Relaxed structures from a DFT study of interstitial H at the prismatic ⟨a⟩ edge dislocation in Co (P63/mmc)

They can include metastable forms and reference structures, such as a clean host or a free molecule. Learned potentials proposed many of the starting structures, and made any amorphous part.

The defect in the dipole's cell (Co648H, net moment 1072.4 μB), relaxed in RPBE with the first 422 atoms held:
649
Lattice="34.2018 0 0 1.196 26.1624 0 0 0 8.156" pbc="T T T"
Co 28.325 1.156 0.001
Co 30.947 1.248 0.001
Co 15.282 1.448 0.001
Co 33.582 1.363 0.001
Co 2.027 1.491 0.001
Co 4.681 1.609 0.001
Co 12.645 1.569 0.001
Co 7.336 1.68 0.001
Co 10.004 1.654 0.001
Co 24.433 3.286 0.001
Co 27.003 3.29 0.001
Co 29.584 3.343 0.001
Co 19.279 3.416 0.001
Co 32.184 3.433 0.001
Co 0.604 3.548 0.001
Co 16.681 3.523 0.001
Co 14.055 3.643 0.001
Co 3.256 3.677 0.001
Co 5.948 3.788 0.001
Co 8.689 3.794 0.001
Co 11.393 3.764 0.001
Co 20.625 5.539 0.001
Co 23.17 5.476 0.001
Co 25.712 5.454 0
Co 28.258 5.478 0
Co 30.814 5.542 0
Co 18.069 5.632 0.001
Co 33.387 5.639 0
Co 15.489 5.74 0.001
Co 1.791 5.756 0
Co 4.462 5.893 0
Co 12.86 5.859 0.001
Co 7.307 5.96 0.001
Co 10.089 5.976 0.001
Co 24.451 7.643 0
Co 26.961 7.641 0
Co 21.945 7.691 0.001
Co 29.471 7.686 0
Co 19.448 7.778 0.001
Co 31.973 7.774 0
Co 16.964 7.889 0.001
Co 34.456 7.896 0.001
Co 14.511 8.026 0.001
Co 2.693 8.055 0.001
Co 12.108 8.194 0.001
Co 5.075 8.252 0.001
Co 7.418 8.374 0.002
Co 9.756 8.363 0.001
Co 25.699 9.824 0
Co 28.177 9.848 0
Co 30.647 9.928 0
Co 33.101 10.05 0.001
Co 18.301 10.056 0.001
Co 1.332 10.203 0.001
Co 15.864 10.191 0.001
Co 13.442 10.341 0.001
Co 3.75 10.373 0.001
Co 6.172 10.517 0.001
Co 11.025 10.488 0.001
Co 8.597 10.565 0.001
Co 29.372 12.085 0
Co 31.811 12.207 0.001
Co 34.24 12.359 0.001
Co 2.466 12.515 0.001
Co 14.72 12.501 0.001
Co 4.905 12.645 0.001
Co 12.286 12.629 0.001
Co 7.365 12.718 0.001
Co 9.833 12.71 0.001
Co 32.974 14.515 0.001
Co 1.202 14.665 0.001
Co 3.648 14.791 0.001
Co 13.531 14.785 0.001
Co 6.114 14.875 0.001
Co 8.594 14.902 0.001
Co 11.071 14.87 0.001
Co 34.119 16.813 0.001
Co 2.369 16.935 0.001
Co 4.845 17.024 0.001
Co 12.322 17.026 0.001
Co 7.337 17.072 0.001
Co 9.833 17.072 0.001
Co 32.761 18.946 0.001
Co 1.031 19.062 0.001
Co 3.535 19.158 0.001
Co 6.054 19.223 0.001
Co 8.577 19.248 0.001
Co 11.097 19.229 0.001
Co 33.781 21.149 0.001
Co 2.163 21.256 0.001
Co 4.732 21.344 0.001
Co 7.291 21.399 0.001
Co 9.845 21.406 0.001
Co 12.396 21.365 0.001
Co 32.335 23.191 0.001
Co 34.966 23.315 0.001
Co 3.377 23.429 0.001
Co 5.975 23.517 0.001
Co 11.141 23.542 0.001
Co 8.561 23.56 0.001
Co 33.546 25.354 0.001
Co 1.986 25.481 0.001
Co 4.62 25.599 0.001
Co 12.473 25.646 0.001
Co 7.243 25.683 0.001
Co 9.857 25.705 0.001
Co 29.657 0.562 2.04
Co 32.291 0.679 2.04
Co 0.731 0.806 2.04
Co 3.376 0.924 2.04
Co 13.939 0.867 2.04
Co 6.025 1.021 2.04
Co 8.662 1.047 2.04
Co 11.309 0.97 2.04
Co 25.718 2.604 2.04
Co 28.304 2.644 2.04
Co 30.901 2.732 2.04
Co 33.513 2.845 2.04
Co 15.352 2.922 2.04
Co 1.942 2.969 2.04
Co 12.724 3.042 2.04
Co 4.597 3.087 2.04
Co 10.064 3.137 2.04
Co 7.308 3.195 2.04
Co 21.884 4.802 2.04
Co 24.435 4.759 2.039
Co 26.988 4.764 2.04
Co 29.547 4.817 2.04
Co 19.329 4.884 2.04
Co 32.116 4.905 2.04
Co 0.498 5.011 2.04
Co 16.766 4.986 2.04
Co 3.113 5.12 2.04
Co 14.178 5.092 2.04
Co 5.794 5.2 2.04
Co 8.76 5.176 2.04
Co 11.54 5.184 2.04
Co 23.183 6.936 2.039
Co 25.704 6.915 2.039
Co 28.227 6.94 2.039
Co 20.671 6.998 2.04
Co 30.746 7.003 2.039
Co 18.172 7.089 2.04
Co 33.251 7.098 2.04
Co 1.523 7.213 2.04
Co 15.695 7.195 2.04
Co 3.937 7.349 2.04
Co 13.263 7.314 2.04
Co 10.896 7.438 2.04
Co 6.281 7.463 2.041
Co 8.582 7.479 2.041
Co 21.96 9.141 2.04
Co 24.448 9.093 2.039
Co 26.944 9.091 2.039
Co 29.437 9.137 2.039
Co 19.489 9.227 2.04
Co 31.914 9.225 2.04
Co 17.037 9.339 2.04
Co 34.367 9.346 2.04
Co 2.593 9.495 2.04
Co 14.605 9.47 2.04
Co 12.192 9.616 2.04
Co 5.001 9.655 2.04
Co 9.791 9.741 2.04
Co 7.399 9.761 2.041
Co 30.635 11.369 2.039
Co 33.081 11.494 2.04
Co 1.31 11.644 2.04
Co 15.879 11.634 2.04
Co 3.734 11.798 2.04
Co 13.454 11.774 2.04
Co 6.161 11.919 2.04
Co 11.028 11.897 2.04
Co 8.596 11.958 2.04
Co 31.818 13.644 2.04
Co 34.246 13.8 2.04
Co 2.472 13.952 2.04
Co 4.911 14.076 2.04
Co 7.362 14.142 2.04
Co 9.819 14.136 2.04
Co 12.267 14.062 2.04
Co 32.952 15.956 2.04
Co 1.183 16.109 2.04
Co 3.635 16.233 2.04
Co 6.105 16.314 2.04
Co 8.584 16.34 2.04
Co 11.061 16.309 2.04
Co 34.029 18.263 2.04
Co 2.308 18.386 2.04
Co 4.811 18.475 2.04
Co 7.321 18.523 2.04
Co 9.83 18.522 2.04
Co 12.336 18.475 2.04
Co 35.093 20.521 2.04
Co 3.465 20.619 2.04
Co 6.022 20.685 2.04
Co 8.568 20.71 2.04
Co 11.11 20.689 2.04
Co 33.674 22.612 2.04
Co 2.094 22.727 2.04
Co 4.695 22.818 2.04
Co 12.416 22.836 2.04
Co 7.276 22.873 2.04
Co 9.846 22.879 2.04
Co 32.25 24.669 2.04
Co 34.897 24.797 2.04
Co 3.33 24.912 2.04
Co 5.953 25.005 2.04
Co 8.555 25.049 2.04
Co 11.148 25.03 2.04
Co 13.756 24.95 2.04
Co 28.325 1.156 4.079
Co 30.947 1.248 4.079
Co 15.282 1.448 4.079
Co 33.582 1.363 4.079
Co 2.027 1.491 4.079
Co 4.681 1.609 4.079
Co 12.645 1.569 4.079
Co 7.336 1.68 4.079
Co 10.004 1.654 4.079
Co 24.433 3.286 4.079
Co 27.003 3.29 4.079
Co 29.584 3.343 4.079
Co 19.279 3.416 4.079
Co 32.184 3.433 4.079
Co 0.604 3.548 4.078
Co 16.681 3.523 4.079
Co 14.055 3.643 4.079
Co 3.256 3.677 4.079
Co 5.948 3.788 4.079
Co 8.689 3.794 4.079
Co 11.393 3.764 4.079
Co 20.625 5.539 4.079
Co 23.17 5.476 4.079
Co 25.712 5.454 4.078
Co 28.258 5.478 4.078
Co 30.814 5.542 4.078
Co 18.069 5.632 4.079
Co 33.387 5.639 4.078
Co 15.489 5.74 4.079
Co 1.791 5.756 4.078
Co 4.462 5.893 4.078
Co 12.86 5.859 4.079
Co 7.307 5.96 4.079
Co 10.089 5.976 4.079
Co 24.451 7.643 4.078
Co 26.961 7.641 4.078
Co 21.945 7.691 4.079
Co 29.471 7.686 4.078
Co 19.448 7.778 4.079
Co 31.973 7.774 4.078
Co 16.964 7.889 4.079
Co 34.456 7.897 4.079
Co 14.511 8.026 4.079
Co 2.693 8.055 4.079
Co 12.108 8.194 4.079
Co 5.075 8.252 4.079
Co 7.418 8.374 4.08
Co 9.756 8.363 4.079
Co 25.699 9.824 4.078
Co 28.177 9.848 4.078
Co 30.647 9.928 4.078
Co 33.101 10.05 4.079
Co 18.301 10.056 4.079
Co 1.332 10.203 4.079
Co 15.864 10.191 4.079
Co 13.442 10.341 4.079
Co 3.75 10.373 4.079
Co 6.172 10.517 4.079
Co 11.025 10.488 4.079
Co 8.597 10.565 4.079
Co 29.372 12.085 4.078
Co 31.811 12.207 4.079
Co 34.24 12.359 4.079
Co 2.466 12.515 4.079
Co 14.72 12.501 4.079
Co 4.905 12.645 4.079
Co 12.286 12.629 4.079
Co 7.365 12.718 4.079
Co 9.833 12.71 4.079
Co 32.974 14.515 4.079
Co 1.202 14.665 4.079
Co 3.648 14.791 4.079
Co 13.531 14.785 4.079
Co 6.114 14.875 4.079
Co 8.594 14.902 4.079
Co 11.071 14.87 4.079
Co 34.119 16.813 4.079
Co 2.369 16.935 4.079
Co 4.845 17.024 4.079
Co 12.322 17.026 4.079
Co 7.337 17.072 4.079
Co 9.833 17.072 4.079
Co 32.761 18.946 4.079
Co 1.031 19.062 4.079
Co 3.535 19.158 4.079
Co 6.054 19.223 4.079
Co 8.577 19.248 4.079
Co 11.097 19.229 4.079
Co 33.781 21.149 4.079
Co 2.163 21.256 4.079
Co 4.732 21.344 4.079
Co 7.291 21.399 4.079
Co 9.845 21.406 4.079
Co 12.396 21.365 4.079
Co 32.335 23.191 4.079
Co 34.966 23.315 4.079
Co 3.377 23.429 4.079
Co 5.975 23.517 4.079
Co 11.141 23.542 4.079
Co 8.561 23.56 4.079
Co 33.546 25.354 4.079
Co 1.986 25.481 4.079
Co 4.62 25.599 4.079
Co 12.473 25.646 4.079
Co 7.243 25.683 4.079
Co 9.857 25.705 4.079
Co 29.657 0.562 6.118
Co 32.291 0.679 6.118
Co 0.731 0.806 6.118
Co 3.376 0.924 6.118
Co 13.939 0.867 6.118
Co 6.025 1.021 6.118
Co 8.662 1.047 6.118
Co 11.309 0.97 6.118
Co 25.718 2.604 6.118
Co 28.304 2.644 6.118
Co 30.901 2.732 6.118
Co 33.513 2.845 6.118
Co 15.352 2.922 6.118
Co 1.942 2.969 6.118
Co 12.724 3.042 6.118
Co 4.597 3.087 6.118
Co 10.064 3.137 6.118
Co 7.308 3.195 6.118
Co 21.884 4.802 6.118
Co 24.435 4.759 6.117
Co 26.988 4.764 6.118
Co 29.547 4.817 6.118
Co 19.329 4.884 6.118
Co 32.116 4.905 6.118
Co 0.498 5.011 6.118
Co 16.766 4.986 6.118
Co 3.113 5.12 6.118
Co 14.178 5.092 6.118
Co 5.794 5.2 6.118
Co 8.76 5.176 6.118
Co 11.54 5.184 6.118
Co 23.183 6.936 6.117
Co 25.704 6.915 6.117
Co 28.227 6.94 6.117
Co 20.671 6.998 6.118
Co 30.746 7.003 6.117
Co 18.172 7.089 6.118
Co 33.251 7.098 6.118
Co 1.523 7.213 6.118
Co 15.695 7.195 6.118
Co 3.937 7.349 6.118
Co 13.263 7.314 6.118
Co 10.896 7.438 6.118
Co 6.281 7.463 6.119
Co 8.582 7.479 6.119
Co 21.96 9.141 6.118
Co 24.448 9.093 6.117
Co 26.944 9.091 6.117
Co 29.437 9.137 6.117
Co 19.489 9.227 6.118
Co 31.914 9.225 6.118
Co 17.037 9.339 6.118
Co 34.367 9.346 6.118
Co 2.593 9.495 6.118
Co 14.605 9.47 6.118
Co 12.192 9.616 6.118
Co 5.001 9.655 6.118
Co 9.791 9.741 6.118
Co 7.399 9.761 6.119
Co 30.635 11.369 6.117
Co 33.081 11.494 6.118
Co 1.31 11.644 6.118
Co 15.879 11.634 6.118
Co 3.734 11.798 6.118
Co 13.454 11.774 6.118
Co 6.161 11.919 6.118
Co 11.028 11.897 6.118
Co 8.596 11.958 6.118
Co 31.818 13.644 6.118
Co 34.246 13.8 6.118
Co 2.472 13.952 6.118
Co 4.911 14.076 6.118
Co 7.362 14.142 6.118
Co 9.819 14.136 6.118
Co 12.267 14.062 6.118
Co 32.952 15.956 6.118
Co 1.183 16.109 6.118
Co 3.635 16.233 6.118
Co 6.105 16.314 6.118
Co 8.584 16.34 6.118
Co 11.061 16.309 6.118
Co 34.029 18.263 6.118
Co 2.308 18.386 6.118
Co 4.811 18.475 6.118
Co 7.321 18.523 6.118
Co 9.83 18.522 6.118
Co 12.336 18.475 6.118
Co 35.093 20.521 6.118
Co 3.465 20.619 6.118
Co 6.022 20.685 6.118
Co 8.568 20.71 6.118
Co 11.11 20.689 6.118
Co 33.674 22.612 6.118
Co 2.094 22.727 6.118
Co 4.695 22.818 6.118
Co 12.416 22.836 6.118
Co 7.276 22.873 6.118
Co 9.846 22.879 6.118
Co 32.25 24.669 6.118
Co 34.897 24.797 6.118
Co 3.33 24.912 6.118
Co 5.953 25.005 6.118
Co 8.555 25.049 6.118
Co 11.148 25.03 6.118
Co 13.756 24.95 6.118
Co 23.129 1.136 0
Co 25.723 1.115 0.001
Co 20.522 1.218 0
Co 17.907 1.326 0
Co 21.862 3.33 0.001
Co 20.754 9.94 0.001
Co 23.221 9.856 0.001
Co 24.464 12.027 0.003
Co 26.921 12.018 0.002
Co 22.015 12.104 0.003
Co 19.578 12.226 0.002
Co 17.148 12.364 0.001
Co 25.691 14.2 0.005
Co 28.123 14.241 0.003
Co 23.256 14.266 0.006
Co 20.829 14.394 0.003
Co 30.551 14.361 0.002
Co 18.404 14.536 0.001
Co 15.973 14.668 0.001
Co 24.501 16.41 0.006
Co 26.89 16.4 0.006
Co 22.094 16.546 0.007
Co 29.286 16.502 0.003
Co 19.681 16.702 0.002
Co 31.693 16.663 0.002
Co 17.247 16.831 0.001
Co 14.794 16.941 0.001
Co 28.018 18.699 0.007
Co 30.354 18.81 0.002
Co 21.02 18.853 0.002
Co 16.107 19.08 0
Co 13.609 19.17 0.001
Co 22.738 20.987 0.013
Co 25.537 20.991 0.006
Co 28.475 20.968 0.001
Co 31.163 21.041 0.001
Co 20.086 21.082 0.004
Co 14.947 21.285 0
Co 26.968 22.977 0
Co 29.679 23.075 0.001
Co 18.918 23.252 -0.001
Co 16.314 23.369 0
Co 13.725 23.471 0.001
Co 25.614 25.119 0
Co 28.253 25.144 0.001
Co 22.967 25.196 0
Co 30.901 25.237 0.001
Co 20.336 25.303 -0.001
Co 17.707 25.429 0
Co 15.087 25.55 0.001
Co 23.422 18.675 0.07
Co 21.804 0.52 2.039
Co 24.42 0.459 2.039
Co 27.034 0.479 2.04
Co 19.189 0.621 2.039
Co 16.566 0.746 2.039
Co 23.137 2.623 2.04
Co 20.552 2.698 2.04
Co 17.96 2.803 2.04
Co 23.211 11.296 2.041
Co 25.688 11.262 2.041
Co 28.169 11.286 2.04
Co 20.751 11.382 2.041
Co 18.31 11.501 2.041
Co 26.92 13.442 2.042
Co 21.997 13.538 2.043
Co 24.451 13.454 2.043
Co 29.379 13.515 2.041
Co 19.563 13.668 2.042
Co 17.136 13.807 2.04
Co 14.705 13.942 2.04
Co 25.691 15.594 2.046
Co 28.115 15.643 2.043
Co 23.26 15.679 2.046
Co 20.842 15.828 2.044
Co 30.536 15.784 2.041
Co 18.42 15.98 2.04
Co 15.982 16.113 2.039
Co 13.528 16.227 2.04
Co 26.875 17.788 2.045
Co 29.217 17.904 2.043
Co 19.773 18.147 2.034
Co 31.593 18.102 2.041
Co 17.317 18.28 2.039
Co 14.833 18.39 2.039
Co 24.187 20.19 2.035
Co 26.968 20.203 2.045
Co 21.406 20.31 2.043
Co 29.809 20.266 2.04
Co 18.781 20.43 2.036
Co 32.486 20.404 2.04
Co 16.206 20.536 2.038
Co 13.653 20.628 2.039
Co 22.879 22.402 2.032
Co 25.586 22.37 2.042
Co 28.326 22.376 2.04
Co 20.218 22.53 2.036
Co 31.019 22.483 2.04
Co 17.593 22.648 2.038
Co 14.997 22.752 2.039
Co 24.271 24.511 2.038
Co 26.94 24.485 2.04
Co 21.63 24.599 2.039
Co 29.596 24.553 2.04
Co 18.992 24.725 2.038
Co 16.369 24.845 2.039
Co 24.543 17.793 2.052
Co 22.172 17.968 2.052
Co 23.129 1.136 4.078
Co 25.723 1.114 4.079
Co 20.521 1.218 4.078
Co 17.907 1.326 4.078
Co 21.863 3.33 4.079
Co 20.754 9.941 4.079
Co 23.221 9.857 4.079
Co 24.464 12.028 4.081
Co 26.921 12.019 4.08
Co 22.015 12.105 4.081
Co 19.578 12.227 4.08
Co 17.148 12.364 4.079
Co 25.689 14.204 4.083
Co 28.122 14.242 4.081
Co 23.255 14.268 4.082
Co 20.83 14.397 4.083
Co 30.55 14.361 4.079
Co 18.405 14.536 4.08
Co 15.973 14.668 4.079
Co 24.495 16.42 4.089
Co 26.887 16.401 4.082
Co 29.285 16.503 4.081
Co 22.094 16.554 4.091
Co 19.68 16.702 4.078
Co 31.692 16.664 4.079
Co 17.247 16.83 4.079
Co 14.794 16.941 4.079
Co 23.396 18.726 4.062
Co 25.709 18.683 4.092
Co 28.01 18.699 4.081
Co 30.35 18.811 4.08
Co 21.02 18.855 4.084
Co 18.585 18.976 4.078
Co 16.108 19.08 4.078
Co 13.609 19.17 4.078
Co 22.737 20.983 4.072
Co 25.513 20.987 4.082
Co 28.481 20.966 4.08
Co 31.163 21.041 4.079
Co 20.083 21.083 4.07
Co 17.506 21.186 4.076
Co 14.947 21.286 4.078
Co 24.211 23.028 4.077
Co 26.966 22.969 4.079
Co 21.549 23.126 4.078
Co 29.679 23.075 4.079
Co 18.917 23.253 4.075
Co 16.314 23.369 4.077
Co 13.725 23.471 4.079
Co 25.614 25.118 4.078
Co 28.252 25.142 4.079
Co 22.967 25.196 4.078
Co 30.901 25.237 4.079
Co 20.336 25.303 4.077
Co 17.707 25.429 4.078
Co 15.087 25.55 4.078
Co 21.805 0.521 6.117
Co 24.421 0.461 6.117
Co 27.034 0.479 6.118
Co 19.188 0.624 6.117
Co 16.564 0.747 6.117
Co 23.138 2.624 6.118
Co 20.552 2.699 6.118
Co 17.959 2.803 6.118
Co 23.211 11.296 6.119
Co 25.689 11.261 6.119
Co 28.169 11.286 6.118
Co 20.751 11.383 6.119
Co 18.31 11.501 6.118
Co 26.92 13.442 6.12
Co 21.997 13.54 6.121
Co 24.451 13.454 6.121
Co 29.379 13.514 6.119
Co 19.564 13.669 6.119
Co 17.136 13.807 6.118
Co 14.705 13.942 6.118
Co 25.691 15.596 6.123
Co 28.115 15.642 6.12
Co 23.26 15.677 6.124
Co 20.844 15.836 6.122
Co 30.536 15.784 6.119
Co 18.42 15.98 6.118
Co 15.982 16.113 6.117
Co 13.528 16.227 6.118
Co 24.543 17.792 6.122
Co 26.878 17.786 6.122
Co 29.217 17.904 6.12
Co 22.182 17.976 6.116
Co 19.767 18.147 6.117
Co 31.594 18.103 6.118
Co 17.316 18.281 6.117
Co 14.832 18.39 6.117
Co 24.204 20.196 6.107
Co 26.96 20.2 6.12
Co 21.338 20.347 6.078
Co 29.809 20.266 6.12
Co 18.773 20.434 6.116
Co 32.486 20.404 6.118
Co 16.203 20.537 6.117
Co 13.652 20.628 6.117
Co 22.876 22.416 6.111
Co 25.586 22.371 6.117
Co 28.325 22.375 6.118
Co 20.204 22.546 6.115
Co 31.019 22.483 6.118
Co 17.589 22.651 6.115
Co 14.996 22.753 6.117
Co 24.272 24.514 6.117
Co 26.94 24.486 6.117
Co 21.629 24.604 6.116
Co 29.596 24.553 6.118
Co 18.988 24.731 6.116
Co 16.367 24.846 6.117
H 22.643 19.607 6.978
Co 25.722 18.686 8.155
Co 18.586 18.977 8.155
Co 17.506 21.186 8.155
Co 24.214 23.026 8.155
Co 21.55 23.127 8.153

The defect in the perfect supercell (Co256H, net moment 423.1 μB), relaxed in RPBE with the first 40 atoms held:
257
Lattice="20.1267 0 0 10.0633 17.4302 0 0 0 8.156" pbc="T T T"
Co 8.805 3.631 0
Co 8.805 7.989 0
Co 12.579 10.168 0
Co 25.159 10.168 0
Co 16.353 12.346 0
Co 18.869 12.346 0
Co 21.385 12.346 0
Co 17.611 14.525 0
Co 20.127 14.525 0
Co 18.869 16.704 0
Co 8.805 0.726 2.039
Co 8.805 5.084 2.039
Co 7.548 7.263 2.039
Co 10.063 7.263 2.039
Co 6.29 9.441 2.039
Co 8.805 9.441 2.039
Co 11.321 9.441 2.039
Co 15.095 11.62 2.039
Co 22.643 11.62 2.039
Co 18.869 13.799 2.039
Co 8.805 3.631 4.078
Co 8.805 7.989 4.078
Co 12.579 10.168 4.078
Co 25.159 10.168 4.078
Co 16.353 12.346 4.078
Co 18.869 12.346 4.078
Co 21.385 12.346 4.078
Co 17.611 14.525 4.078
Co 20.127 14.525 4.078
Co 18.869 16.704 4.078
Co 8.805 0.726 6.117
Co 8.805 5.084 6.117
Co 7.548 7.263 6.117
Co 10.063 7.263 6.117
Co 6.29 9.441 6.117
Co 8.805 9.441 6.117
Co 11.321 9.441 6.117
Co 15.095 11.62 6.117
Co 22.643 11.62 6.117
Co 18.869 13.799 6.117
Co 2.52 1.454 0.001
Co 5.035 1.454 0
Co 7.55 1.453 0
Co 10.065 1.454 0
Co 12.579 1.454 0
Co 15.094 1.454 0.001
Co 6.292 3.633 0
Co 11.321 3.633 0
Co 16.351 3.635 0.001
Co 21.391 3.635 0.001
Co 5.035 5.812 0
Co 7.55 5.811 0
Co 10.065 5.812 0
Co 12.58 5.812 0
Co 15.095 5.813 -0.001
Co 17.611 5.813 0.001
Co 20.13 5.813 0.001
Co 22.646 5.813 -0.001
Co 6.292 7.99 0
Co 11.322 7.99 0
Co 13.838 7.991 0
Co 16.354 7.991 0
Co 18.871 7.991 0
Co 21.388 7.991 0
Co 23.903 7.99 0
Co 7.55 10.169 0
Co 10.065 10.168 0
Co 15.096 10.169 0
Co 17.612 10.169 0
Co 20.128 10.169 0
Co 22.645 10.169 0
Co 8.808 12.347 0
Co 11.323 12.346 0
Co 13.839 12.347 0
Co 23.902 12.347 0
Co 26.418 12.346 0
Co 10.066 14.524 -0.001
Co 12.582 14.525 0
Co 15.097 14.525 0
Co 22.643 14.525 0
Co 25.16 14.525 0
Co 11.325 16.703 0
Co 13.84 16.704 0
Co 16.355 16.705 0
Co 21.385 16.704 0
Co 23.901 16.704 0
Co 26.417 16.703 0
Co 28.934 16.7 0.001
Co 1.267 0.72 2.035
Co 3.776 0.724 2.039
Co 6.29 0.724 2.039
Co 11.318 0.724 2.039
Co 13.831 0.724 2.039
Co 16.34 0.72 2.035
Co 18.867 0.693 2.017
Co 2.522 2.904 2.039
Co 5.034 2.904 2.039
Co 7.546 2.904 2.039
Co 10.06 2.904 2.039
Co 12.573 2.904 2.039
Co 15.086 2.904 2.039
Co 17.581 2.92 2.018
Co 20.154 2.92 2.018
Co 3.774 5.084 2.039
Co 6.29 5.084 2.039
Co 11.319 5.083 2.039
Co 13.833 5.084 2.039
Co 16.347 5.089 2.039
Co 18.867 5.095 2.034
Co 21.387 5.089 2.039
Co 5.032 7.263 2.039
Co 12.577 7.262 2.039
Co 15.091 7.265 2.039
Co 17.608 7.266 2.039
Co 20.126 7.266 2.039
Co 22.643 7.265 2.039
Co 13.835 9.441 2.039
Co 16.351 9.442 2.039
Co 18.867 9.442 2.039
Co 21.383 9.443 2.039
Co 23.899 9.441 2.039
Co 7.546 11.618 2.039
Co 10.062 11.618 2.039
Co 12.578 11.618 2.039
Co 17.61 11.62 2.039
Co 20.125 11.62 2.039
Co 25.157 11.618 2.039
Co 8.803 13.796 2.038
Co 11.321 13.795 2.039
Co 13.837 13.796 2.039
Co 16.352 13.798 2.039
Co 21.382 13.797 2.039
Co 23.897 13.797 2.039
Co 26.412 13.795 2.039
Co 10.065 15.97 2.039
Co 12.58 15.973 2.039
Co 15.095 15.975 2.039
Co 17.609 15.976 2.039
Co 20.124 15.976 2.039
Co 22.639 15.975 2.039
Co 25.153 15.974 2.039
Co 27.669 15.97 2.039
H 18.869 2.178 3.058
Co 17.584 1.437 4.1
Co 20.156 1.438 4.099
Co 2.525 1.454 4.078
Co 5.037 1.454 4.078
Co 7.55 1.453 4.078
Co 10.064 1.454 4.078
Co 12.577 1.454 4.078
Co 15.089 1.453 4.077
Co 3.78 3.634 4.078
Co 6.293 3.633 4.078
Co 11.32 3.633 4.078
Co 13.834 3.633 4.078
Co 16.344 3.638 4.081
Co 21.397 3.638 4.081
Co 18.871 3.664 4.098
Co 5.036 5.812 4.078
Co 7.55 5.811 4.078
Co 10.064 5.812 4.078
Co 12.579 5.812 4.078
Co 15.094 5.814 4.078
Co 17.609 5.818 4.078
Co 20.132 5.818 4.078
Co 22.648 5.814 4.078
Co 6.292 7.99 4.078
Co 11.322 7.99 4.078
Co 13.837 7.991 4.078
Co 16.353 7.993 4.078
Co 18.871 7.992 4.078
Co 21.389 7.993 4.078
Co 23.904 7.991 4.078
Co 7.55 10.168 4.078
Co 10.065 10.168 4.078
Co 15.096 10.169 4.078
Co 17.612 10.169 4.078
Co 20.128 10.169 4.078
Co 22.645 10.17 4.078
Co 8.808 12.346 4.078
Co 11.323 12.345 4.078
Co 13.839 12.346 4.078
Co 23.902 12.347 4.078
Co 26.418 12.345 4.078
Co 10.066 14.522 4.078
Co 12.583 14.523 4.078
Co 15.097 14.525 4.078
Co 22.643 14.525 4.078
Co 25.159 14.523 4.078
Co 27.675 14.522 4.078
Co 11.327 16.699 4.078
Co 13.841 16.704 4.078
Co 16.355 16.704 4.078
Co 21.385 16.704 4.078
Co 23.9 16.704 4.078
Co 26.414 16.699 4.078
Co 28.933 16.693 4.082
Co 1.26 0.723 6.116
Co 3.774 0.724 6.118
Co 6.289 0.724 6.117
Co 11.318 0.724 6.117
Co 13.833 0.724 6.118
Co 16.346 0.723 6.116
Co 18.867 0.721 6.119
Co 2.517 2.904 6.117
Co 5.031 2.904 6.117
Co 7.546 2.904 6.117
Co 10.061 2.904 6.117
Co 12.575 2.904 6.117
Co 15.09 2.904 6.116
Co 17.605 2.906 6.12
Co 20.128 2.906 6.12
Co 3.773 5.083 6.117
Co 6.289 5.083 6.117
Co 11.319 5.083 6.117
Co 13.834 5.083 6.117
Co 16.349 5.085 6.117
Co 18.866 5.088 6.117
Co 21.384 5.085 6.117
Co 5.031 7.262 6.117
Co 12.577 7.262 6.117
Co 15.092 7.263 6.117
Co 17.608 7.264 6.118
Co 20.125 7.264 6.118
Co 22.641 7.263 6.117
Co 13.835 9.441 6.117
Co 16.351 9.442 6.117
Co 18.867 9.441 6.117
Co 21.383 9.442 6.117
Co 23.899 9.44 6.117
Co 7.546 11.619 6.117
Co 10.062 11.619 6.117
Co 12.578 11.619 6.117
Co 17.61 11.62 6.117
Co 20.125 11.619 6.117
Co 25.157 11.618 6.117
Co 8.804 13.797 6.117
Co 11.32 13.797 6.117
Co 13.836 13.797 6.117
Co 16.352 13.798 6.117
Co 21.383 13.797 6.117
Co 23.898 13.798 6.117
Co 26.413 13.797 6.117
Co 10.063 15.974 6.116
Co 12.579 15.975 6.117
Co 15.094 15.976 6.117
Co 17.609 15.976 6.117
Co 20.124 15.976 6.117
Co 22.639 15.976 6.117
Co 25.155 15.975 6.118
Co 27.671 15.975 6.116
Co 17.609 1.452 8.153
Co 20.133 1.452 8.153
Co 3.778 3.633 8.155
Co 13.836 3.633 8.155
Co 18.871 3.637 8.153
Co 27.676 14.524 8.155
